Relaxed structures from a DFT study of Al on Ga's site at the threading edge (a-type) dislocation in GaN (P63mc)

They can include metastable forms and reference structures, such as a clean host or a free molecule. Learned potentials proposed many of the starting structures, and made any amorphous part.

The defect in the dipole's cell (AlGa339N340, charge +2, net moment 2 μB), relaxed in r2SCAN:
680
Lattice="27.1054 0 -0.0001 1.511 27.6512 -0.0001 0 0 10.3674" pbc="T T T"
Ga 16.19 1.613 0
Ga 19.521 1.554 0
Ga 22.861 1.602 0.001
Ga 12.822 1.766 0.001
Ga 26.248 1.751 0.001
Ga 2.557 1.93 0.001
Ga 9.427 1.942 0.001
Ga 5.997 2.108 0.002
Ga 0.712 4.499 -0.001
Ga 4.132 4.711 0.012
Ga 7.858 4.729 0.012
Ga 1.946 7.346 -0.001
Ga 10.045 7.398 -0.001
Ga 17.974 9.803 0.001
Ga 21.076 9.767 0.001
Ga 24.169 9.845 0.002
Ga 14.909 9.941 0
Ga 27.198 10.041 0.003
Ga 11.896 10.13 0.002
Ga 3.006 10.39 0.002
Ga 8.979 10.432 0.002
Ga 5.992 10.626 0.001
Ga 19.521 12.537 0.004
Ga 22.581 12.558 0.004
Ga 16.496 12.687 0.001
Ga 25.592 12.759 0.002
Ga 13.502 12.896 0
Ga 1.444 13.06 0.001
Ga 10.531 13.129 0.001
Ga 4.449 13.285 0.003
Ga 7.52 13.306 0.003
Ga 18.051 15.409 0.006
Ga 24.024 15.453 0.006
Ga 15.08 15.662 0.002
Ga 26.981 15.767 0.003
Ga 12.083 15.865 0.002
Ga 2.894 15.982 0.004
Ga 9.051 16.023 0.003
Ga 5.97 16.066 0.003
Ga 19.65 18.064 0.006
Ga 22.415 18.083 0.006
Ga 16.735 18.413 0.012
Ga 25.328 18.475 0.012
Ga 13.705 18.606 0.005
Ga 1.268 18.686 0.005
Ga 4.376 18.8 0.003
Ga 7.509 18.82 0.002
Ga 10.629 18.75 0.003
Ga 18.833 21.127 0.016
Ga 23.229 21.151 0.016
Ga 15.575 21.289 0.003
Ga 26.502 21.337 0.004
Ga 12.343 21.448 0
Ga 2.653 21.49 0.001
Ga 9.121 21.542 0
Ga 5.893 21.559 0
Ga 21.032 23.706 0.017
Ga 17.525 23.902 0.01
Ga 24.549 23.921 0.011
Ga 14.144 24.078 0.003
Ga 27.95 24.102 0.003
Ga 4.198 24.242 0.001
Ga 10.811 24.225 0.001
Ga 7.508 24.282 0
Ga 19.346 26.495 0.002
Ga 22.72 26.497 0.003
Ga 15.941 26.662 0.003
Ga 26.141 26.666 0.004
Ga 2.444 26.841 0.002
Ga 12.555 26.837 0.002
Ga 5.836 26.988 0.001
Ga 9.178 26.986 0.001
N 5.209 7.795 1.938
N 6.786 7.806 1.938
N 17.978 9.813 1.946
N 21.08 9.775 1.945
N 24.175 9.855 1.945
N 14.904 9.953 1.947
N 11.875 10.144 1.947
N 27.216 10.051 1.945
N 3.038 10.377 1.928
N 8.943 10.42 1.928
N 5.989 10.654 1.913
N 19.528 12.557 1.938
N 22.575 12.579 1.938
N 16.504 12.703 1.942
N 25.584 12.772 1.94
N 13.51 12.916 1.945
N 1.436 13.068 1.939
N 10.535 13.138 1.939
N 4.438 13.297 1.934
N 7.528 13.319 1.934
N 21.039 15.291 1.914
N 18.05 15.426 1.937
N 24.022 15.469 1.937
N 15.088 15.685 1.946
N 26.972 15.784 1.943
N 12.091 15.882 1.944
N 2.884 15.993 1.941
N 9.061 16.035 1.942
N 5.97 16.073 1.941
N 19.579 18.103 1.91
N 22.484 18.121 1.91
N 16.701 18.44 1.948
N 25.359 18.497 1.947
N 13.691 18.622 1.946
N 1.281 18.696 1.945
N 4.381 18.803 1.946
N 7.512 18.823 1.946
N 10.628 18.759 1.946
N 18.601 21.148 1.939
N 23.455 21.169 1.939
N 19.522 1.53 1.965
N 16.193 1.586 1.966
N 22.858 1.573 1.966
N 12.819 1.744 1.966
N 26.251 1.723 1.966
N 2.561 1.906 1.968
N 9.423 1.922 1.969
N 5.996 2.084 1.978
N 17.882 4.277 1.96
N 21.166 4.262 1.96
N 24.475 4.332 1.962
N 14.586 4.37 1.962
N 0.734 4.492 1.967
N 11.241 4.533 1.968
N 4.171 4.703 1.98
N 7.817 4.723 1.981
N 19.525 7.007 1.953
N 22.737 7.027 1.953
N 16.321 7.072 1.954
N 25.962 7.141 1.955
N 13.116 7.211 1.956
N 2.103 7.358 1.953
N 9.884 7.412 1.954
N 15.501 21.298 1.953
N 26.573 21.34 1.953
N 12.322 21.447 1.953
N 2.675 21.483 1.953
N 9.117 21.537 1.953
N 5.898 21.55 1.953
N 21.032 23.637 1.99
N 17.519 23.882 1.974
N 24.553 23.897 1.973
N 14.142 24.06 1.963
N 27.953 24.079 1.963
N 4.198 24.221 1.961
N 10.812 24.209 1.962
N 7.509 24.266 1.961
N 19.352 26.46 1.973
N 22.714 26.459 1.973
N 15.944 26.634 1.968
N 26.139 26.633 1.967
N 2.442 26.811 1.965
N 12.557 26.812 1.965
N 5.832 26.964 1.968
N 9.182 26.965 1.968
Ga 19.913 19.922 2.51
Ga 22.147 19.939 2.508
Ga 17.852 0.675 2.593
Ga 21.193 0.674 2.593
Ga 14.475 0.825 2.594
Ga 24.584 0.821 2.594
Ga 0.887 0.995 2.596
Ga 11.088 0.999 2.595
Ga 4.308 1.163 2.595
Ga 7.683 1.165 2.595
Ga 16.219 3.436 2.592
Ga 19.521 3.38 2.592
Ga 22.83 3.42 2.593
Ga 12.886 3.583 2.595
Ga 26.183 3.559 2.595
Ga 2.479 3.739 2.603
Ga 9.505 3.758 2.603
Ga 5.997 3.954 2.609
Ga 17.909 6.12 2.592
Ga 21.136 6.104 2.592
Ga 14.687 6.214 2.592
Ga 24.375 6.172 2.592
Ga 0.526 6.324 2.595
Ga 11.454 6.371 2.595
Ga 3.798 6.508 2.608
Ga 8.198 6.531 2.609
Ga 19.52 8.844 2.594
Ga 16.402 8.913 2.595
Ga 22.651 8.864 2.594
Ga 25.758 8.976 2.597
Ga 13.325 9.055 2.596
Ga 1.699 9.185 2.603
Ga 10.296 9.247 2.603
Ga 4.607 9.572 2.61
Ga 7.385 9.59 2.61
Ga 17.98 11.643 2.594
Ga 21.059 11.601 2.594
Ga 24.133 11.685 2.595
Ga 14.946 11.796 2.594
Ga 27.153 11.894 2.595
Ga 11.949 11.999 2.594
Ga 3.006 12.206 2.597
Ga 8.977 12.251 2.597
Ga 5.989 12.422 2.601
Ga 19.514 14.369 2.592
Ga 22.574 14.39 2.592
Ga 16.498 14.533 2.593
Ga 25.586 14.601 2.592
Ga 13.526 14.765 2.592
Ga 1.438 14.902 2.594
Ga 10.532 14.974 2.593
Ga 4.447 15.107 2.596
Ga 7.51 15.129 2.596
Ga 21.038 17.076 2.58
Ga 18.057 17.24 2.591
Ga 24.016 17.282 2.591
Ga 15.131 17.53 2.594
Ga 26.938 17.619 2.595
Ga 12.118 17.72 2.592
Ga 2.861 17.817 2.594
Ga 5.953 17.896 2.593
Ga 9.055 17.861 2.593
Ga 16.985 20.262 2.595
Ga 25.082 20.313 2.595
Ga 13.862 20.453 2.588
Ga 28.222 20.52 2.589
Ga 4.307 20.631 2.59
Ga 10.695 20.589 2.589
Ga 7.506 20.653 2.59
Ga 19.163 22.919 2.598
Ga 22.904 22.938 2.598
Ga 15.764 23.122 2.588
Ga 26.317 23.159 2.589
Ga 2.562 23.312 2.59
Ga 12.436 23.278 2.589
Ga 5.866 23.383 2.59
Ga 9.147 23.371 2.59
Ga 21.032 25.551 2.593
Ga 17.601 25.721 2.594
Ga 24.472 25.733 2.595
Ga 14.208 25.895 2.593
Ga 27.885 25.911 2.593
Ga 10.84 26.049 2.592
Ga 4.168 26.059 2.592
Ga 7.507 26.107 2.592
N 17.912 6.125 4.545
N 21.13 6.111 4.545
N 14.708 6.215 4.545
N 24.353 6.179 4.545
N 0.455 6.321 4.545
N 11.529 6.363 4.545
N 3.572 6.49 4.531
N 8.43 6.511 4.531
N 19.517 8.84 4.538
N 16.403 8.904 4.538
N 22.647 8.859 4.538
N 13.339 9.04 4.538
N 25.746 8.966 4.537
N 1.668 9.163 4.537
N 10.33 9.221 4.538
N 4.543 9.538 4.513
N 7.452 9.555 4.513
N 17.969 11.628 4.533
N 21.059 11.59 4.533
N 24.143 11.67 4.533
N 14.938 11.78 4.536
N 27.162 11.878 4.535
N 11.942 11.976 4.538
N 3.007 12.192 4.528
N 8.979 12.235 4.528
N 5.99 12.376 4.518
N 19.505 14.345 4.526
N 22.587 14.367 4.525
N 16.494 14.523 4.531
N 25.593 14.593 4.531
N 13.519 14.746 4.537
N 1.445 14.889 4.533
N 10.525 14.959 4.534
N 4.453 15.086 4.53
N 7.501 15.107 4.53
N 21.04 17.005 4.494
N 18.089 17.242 4.523
N 23.988 17.285 4.524
N 15.155 17.517 4.54
N 26.917 17.611 4.539
N 12.125 17.709 4.54
N 2.853 17.808 4.538
N 5.949 17.888 4.537
N 9.052 17.85 4.538
N 13.914 20.45 4.549
N 28.172 20.521 4.548
N 4.291 20.635 4.546
N 10.709 20.59 4.546
N 7.504 20.656 4.545
N 17.847 0.696 4.56
N 21.197 0.696 4.56
N 14.473 0.848 4.558
N 24.585 0.849 4.558
N 0.888 1.027 4.559
N 11.086 1.026 4.56
N 4.314 1.201 4.565
N 7.677 1.201 4.565
N 19.52 3.395 4.553
N 22.831 3.44 4.553
N 16.218 3.452 4.553
N 12.889 3.6 4.555
N 26.18 3.582 4.555
N 2.474 3.763 4.565
N 9.511 3.778 4.566
N 5.997 4.023 4.582
N 20.249 19.847 4.565
N 21.815 19.858 4.564
N 17.146 20.252 4.555
N 24.924 20.305 4.554
N 19.212 22.933 4.571
N 22.857 22.953 4.571
N 15.788 23.128 4.558
N 26.294 23.17 4.558
N 2.553 23.329 4.554
N 12.444 23.292 4.554
N 5.863 23.4 4.552
N 9.147 23.385 4.552
N 21.033 25.576 4.57
N 17.607 25.737 4.563
N 24.466 25.753 4.562
N 14.211 25.917 4.558
N 27.882 25.938 4.558
N 4.17 26.089 4.558
N 7.507 26.131 4.557
N 10.836 26.075 4.558
Ga 4.883 7.717 5.101
Ga 7.116 7.734 5.102
Ga 16.19 1.612 5.184
Ga 19.521 1.554 5.184
Ga 22.86 1.602 5.184
Ga 26.248 1.75 5.185
Ga 12.822 1.765 5.185
Ga 2.556 1.927 5.186
Ga 9.428 1.939 5.186
Ga 5.997 2.109 5.185
Ga 17.883 4.291 5.182
Ga 21.163 4.278 5.182
Ga 24.466 4.35 5.181
Ga 14.594 4.383 5.181
Ga 0.71 4.502 5.181
Ga 11.266 4.539 5.18
Ga 4.124 4.722 5.19
Ga 7.867 4.74 5.191
Ga 19.523 7.01 5.182
Ga 22.721 7.031 5.181
Ga 16.335 7.073 5.181
Ga 25.911 7.142 5.181
Ga 13.168 7.208 5.18
Ga 1.946 7.348 5.187
Ga 10.045 7.399 5.187
Ga 17.975 9.803 5.185
Ga 21.075 9.767 5.185
Ga 24.166 9.846 5.186
Ga 14.912 9.942 5.184
Ga 27.194 10.043 5.187
Ga 11.899 10.131 5.186
Ga 3.009 10.38 5.184
Ga 8.976 10.422 5.184
Ga 5.991 10.586 5.174
Ga 19.52 12.536 5.185
Ga 22.581 12.558 5.186
Ga 16.497 12.688 5.184
Ga 25.59 12.76 5.185
Ga 13.504 12.897 5.184
Ga 1.443 13.06 5.185
Ga 10.531 13.129 5.185
Ga 4.451 13.275 5.186
Ga 7.518 13.296 5.186
Ga 21.039 15.247 5.194
Ga 18.053 15.412 5.182
Ga 24.021 15.456 5.182
Ga 15.081 15.663 5.186
Ga 26.98 15.767 5.186
Ga 12.084 15.866 5.186
Ga 2.894 15.979 5.187
Ga 9.051 16.02 5.186
Ga 5.97 16.063 5.186
Ga 19.651 18.08 5.18
Ga 22.415 18.098 5.181
Ga 16.737 18.416 5.189
Ga 25.326 18.478 5.189
Ga 13.706 18.606 5.187
Ga 1.268 18.686 5.188
Ga 10.628 18.749 5.187
Ga 4.377 18.799 5.187
Ga 7.509 18.819 5.186
Ga 18.859 21.112 5.182
Ga 23.203 21.135 5.181
Ga 15.579 21.29 5.18
Ga 26.498 21.337 5.181
Ga 12.344 21.448 5.184
Ga 2.653 21.49 5.184
Ga 9.121 21.542 5.184
Ga 5.893 21.558 5.184
Ga 21.032 23.704 5.192
Ga 17.528 23.897 5.19
Ga 24.546 23.916 5.19
Ga 14.146 24.077 5.185
Ga 27.949 24.101 5.186
Ga 4.198 24.241 5.184
Ga 10.811 24.225 5.184
Ga 7.508 24.282 5.184
Ga 19.346 26.495 5.185
Ga 22.72 26.496 5.185
Ga 15.942 26.66 5.187
Ga 26.14 26.664 5.187
Ga 2.443 26.839 5.186
Ga 12.556 26.835 5.186
Ga 5.836 26.987 5.185
Ga 9.178 26.986 5.184
N 19.522 1.529 7.149
N 16.194 1.585 7.15
N 22.858 1.571 7.15
N 26.25 1.722 7.15
N 17.882 4.276 7.144
N 21.166 4.262 7.143
N 24.475 4.332 7.145
N 14.586 4.369 7.146
N 0.733 4.49 7.15
N 19.525 7.007 7.137
N 22.737 7.027 7.138
N 16.321 7.072 7.138
N 25.961 7.141 7.14
N 13.116 7.211 7.141
N 2.104 7.356 7.146
N 9.883 7.409 7.147
N 17.978 9.814 7.13
N 21.08 9.776 7.129
N 24.174 9.856 7.129
N 14.905 9.953 7.131
N 11.876 10.144 7.132
N 27.216 10.051 7.13
N 3.037 10.378 7.115
N 8.943 10.421 7.115
N 5.989 10.657 7.092
N 19.53 12.56 7.121
N 22.573 12.581 7.121
N 16.506 12.703 7.126
N 25.583 12.773 7.124
N 13.511 12.917 7.129
N 1.435 13.069 7.123
N 10.535 13.139 7.124
N 4.437 13.3 7.117
N 7.529 13.32 7.117
N 21.038 15.322 7.121
N 18.052 15.423 7.116
N 24.02 15.466 7.115
N 15.091 15.686 7.13
N 26.968 15.785 7.127
N 12.093 15.883 7.128
N 2.882 15.995 7.125
N 9.062 16.036 7.125
N 5.97 16.074 7.125
N 19.626 18.056 7.113
N 22.435 18.075 7.113
N 16.719 18.438 7.13
N 25.34 18.496 7.128
N 13.699 18.622 7.13
N 1.273 18.697 7.129
N 4.379 18.803 7.13
N 7.512 18.823 7.13
N 10.631 18.759 7.13
N 18.664 21.133 7.128
N 23.395 21.154 7.127
N 15.514 21.299 7.134
N 26.56 21.341 7.133
N 12.327 21.446 7.137
N 2.67 21.482 7.137
N 9.119 21.536 7.137
N 5.897 21.55 7.137
N 14.144 24.058 7.147
N 27.951 24.077 7.147
N 4.197 24.22 7.145
N 10.813 24.208 7.145
N 7.509 24.266 7.145
N 2.442 26.81 7.149
N 12.558 26.811 7.15
N 12.82 1.742 7.15
N 2.562 1.907 7.154
N 9.423 1.922 7.154
N 5.996 2.083 7.162
N 11.242 4.532 7.15
N 4.171 4.706 7.162
N 7.817 4.726 7.163
N 5.215 7.797 7.152
N 6.78 7.809 7.153
N 21.032 23.633 7.171
N 17.527 23.871 7.156
N 24.546 23.886 7.156
N 19.353 26.457 7.157
N 22.714 26.457 7.156
N 15.946 26.631 7.151
N 26.137 26.63 7.151
N 5.832 26.964 7.152
N 9.182 26.964 7.152
Ga 17.851 0.674 7.777
Ga 21.193 0.673 7.777
Ga 14.475 0.823 7.777
Ga 24.584 0.82 7.778
Ga 0.887 0.995 7.779
Ga 11.088 0.999 7.779
Ga 4.308 1.164 7.778
Ga 7.683 1.165 7.777
Ga 16.219 3.436 7.776
Ga 19.521 3.379 7.776
Ga 22.831 3.42 7.776
Ga 12.885 3.583 7.777
Ga 26.184 3.559 7.777
Ga 2.482 3.744 7.782
Ga 9.502 3.762 7.781
Ga 5.997 3.955 7.784
Ga 17.909 6.12 7.776
Ga 21.136 6.104 7.776
Ga 14.687 6.213 7.775
Ga 24.375 6.172 7.776
Ga 0.529 6.324 7.773
Ga 11.451 6.371 7.772
Ga 3.825 6.524 7.774
Ga 8.171 6.546 7.775
Ga 19.52 8.844 7.778
Ga 16.402 8.913 7.778
Ga 22.651 8.863 7.778
Ga 25.758 8.977 7.78
Ga 13.325 9.055 7.779
Ga 1.7 9.184 7.782
Ga 10.295 9.245 7.781
Ga 4.612 9.558 7.764
Ga 7.38 9.576 7.763
Ga 17.981 11.644 7.778
Ga 21.059 11.6 7.778
Ga 24.132 11.686 7.779
Ga 14.946 11.796 7.778
Ga 27.153 11.894 7.777
Ga 11.949 11.999 7.777
Ga 3.007 12.206 7.776
Ga 8.976 12.25 7.776
Ga 5.989 12.421 7.775
Ga 19.517 14.369 7.776
Ga 22.571 14.39 7.776
Ga 16.499 14.531 7.777
Ga 25.585 14.6 7.776
Ga 13.527 14.766 7.776
Ga 1.437 14.903 7.777
Ga 10.533 14.974 7.776
Ga 4.446 15.108 7.778
Ga 7.51 15.13 7.778
Al 21.037 17.051 7.765
Ga 18.057 17.225 7.778
Ga 24.016 17.268 7.778
Ga 15.138 17.53 7.778
Ga 26.931 17.62 7.779
Ga 12.122 17.721 7.776
Ga 2.857 17.818 7.777
Ga 5.952 17.897 7.777
Ga 9.057 17.861 7.776
Ga 19.83 19.825 7.763
Ga 22.231 19.844 7.762
Ga 16.985 20.262 7.776
Ga 25.081 20.313 7.776
Ga 13.867 20.453 7.772
Ga 28.217 20.52 7.773
Ga 4.305 20.631 7.773
Ga 10.697 20.589 7.773
Ga 7.506 20.653 7.774
Ga 19.173 22.926 7.788
Ga 22.894 22.945 7.787
Ga 15.766 23.123 7.774
Ga 26.316 23.161 7.775
Ga 2.561 23.312 7.774
Ga 12.437 23.278 7.773
Ga 5.865 23.383 7.774
Ga 9.147 23.371 7.774
Ga 21.032 25.552 7.777
Ga 17.603 25.716 7.777
Ga 24.47 25.729 7.777
Ga 14.209 25.894 7.777
Ga 27.885 25.91 7.777
Ga 10.84 26.049 7.776
Ga 4.168 26.059 7.776
Ga 7.508 26.107 7.776
N 21.04 17.012 9.629
N 17.847 0.696 9.744
N 21.197 0.697 9.744
N 14.472 0.849 9.741
N 24.586 0.851 9.741
N 0.89 1.03 9.743
N 11.085 1.029 9.743
N 4.314 1.203 9.748
N 7.677 1.203 9.748
N 19.52 3.395 9.737
N 22.831 3.441 9.737
N 16.217 3.453 9.737
N 12.886 3.602 9.739
N 26.182 3.583 9.738
N 2.48 3.772 9.748
N 9.505 3.787 9.748
N 17.911 6.125 9.729
N 21.131 6.112 9.729
N 14.703 6.215 9.729
N 24.358 6.179 9.729
N 0.467 6.319 9.725
N 11.517 6.36 9.726
N 3.631 6.499 9.719
N 8.368 6.52 9.72
N 19.517 8.84 9.722
N 16.401 8.904 9.722
N 22.649 8.859 9.722
N 13.334 9.039 9.722
N 25.751 8.965 9.72
N 1.68 9.163 9.72
N 10.319 9.221 9.721
N 4.564 9.556 9.69
N 7.433 9.575 9.69
N 17.97 11.629 9.717
N 21.059 11.591 9.717
N 24.144 11.67 9.717
N 14.936 11.779 9.719
N 27.166 11.876 9.718
N 11.939 11.975 9.721
N 3.012 12.193 9.709
N 8.974 12.236 9.71
N 5.99 12.393 9.697
N 19.502 14.346 9.707
N 22.59 14.367 9.707
N 16.493 14.523 9.715
N 25.594 14.592 9.715
N 13.518 14.745 9.721
N 1.446 14.888 9.716
N 10.523 14.958 9.718
N 4.452 15.091 9.713
N 7.502 15.112 9.713
N 18.085 17.239 9.704
N 23.992 17.282 9.704
N 15.155 17.517 9.722
N 26.917 17.611 9.721
N 12.125 17.708 9.723
N 2.853 17.81 9.721
N 5.949 17.89 9.72
N 9.053 17.852 9.721
N 20.243 19.855 9.711
N 21.821 19.866 9.71
N 17.146 20.249 9.73
N 24.925 20.302 9.729
N 13.914 20.45 9.732
N 28.171 20.521 9.731
N 4.291 20.636 9.729
N 10.709 20.59 9.73
N 7.504 20.657 9.729
N 15.789 23.127 9.743
N 26.294 23.169 9.742
N 2.553 23.33 9.737
N 12.444 23.292 9.737
N 5.863 23.4 9.735
N 9.148 23.386 9.735
N 17.607 25.738 9.744
N 24.467 25.754 9.744
N 14.21 25.918 9.741
N 27.883 25.939 9.741
N 4.17 26.089 9.741
N 7.507 26.132 9.74
N 10.836 26.076 9.742
N 5.997 4.026 9.763
N 19.212 22.936 9.757
N 22.857 22.956 9.756
N 21.033 25.576 9.753
Ga 17.882 4.291 10.366
Ga 21.163 4.279 10.366
Ga 14.593 4.383 10.365
Ga 24.467 4.35 10.365
Ga 11.264 4.536 10.366
Ga 19.523 7.01 10.365
Ga 22.723 7.032 10.365
Ga 16.333 7.073 10.365
Ga 25.916 7.142 10.364
Ga 13.164 7.208 10.363
Ga 4.798 7.803 10.358
Ga 7.199 7.823 10.358
Ga 21.04 15.253 10.362
